Relaxed point defects in CaYNi4 (R-3m)

Each is one defect in a periodic cell, named by the atoms that it adds and removes. Nearby atoms may have rearranged, and its site needn't be the most stable one. Unless it was free, the lattice is the bulk crystal's, which may come from another functional.

One interstitial H atom (Ca6HNi24Y6), relaxed in r2SCAN with the lattice free:
37
Lattice="-7.5624 -4.3804 -0.0025 -15.1248 0 0 15.1248 2.9155 -8.2427" pbc="T T T"
Ni -7.551 -1.471 -8.227
Ni 2.514 -1.471 -8.227
Ni 5.044 2.901 -8.231
Y -5.043 -0.014 -7.637
Y 0.005 -0.014 -7.637
Y 5.044 -0.017 -7.643
Ni -2.519 0.004 -6.25
Ni 2.521 0.006 -6.218
Ni 7.566 0.006 -6.218
Ni -1.273 2.169 -6.235
Ni 1.286 2.159 -6.216
Ni 3.761 2.156 -6.227
Ni 6.326 2.156 -6.227
Ni 8.801 2.159 -6.216
Ni 11.36 2.169 -6.235
Ca -5.033 -0.022 -4.537
Ca -0.005 -0.022 -4.537
Ca 5.044 -0.038 -4.549
Ni -2.519 1.462 -4.219
Ni -7.558 1.436 -4.107
Ni 2.52 1.436 -4.107
Ca -2.519 -1.56 -3.711
Ca -12.607 -1.477 -3.678
Ca -7.555 -1.477 -3.678
H -2.519 0.505 -2.926
Ni -18.927 -3.658 -1.999
Ni -16.361 -3.658 -1.999
Ni -11.381 -3.668 -1.963
Ni -8.782 -3.668 -1.963
Ni -13.888 -3.648 -2
Ni -6.275 -3.648 -2
Ni -15.116 -1.509 -1.991
Ni -10.081 -1.468 -1.98
Ni -5.047 -1.509 -1.991
Y -12.608 -1.459 -0.568
Y -7.555 -1.459 -0.568
Y -2.519 -1.48 -0.581
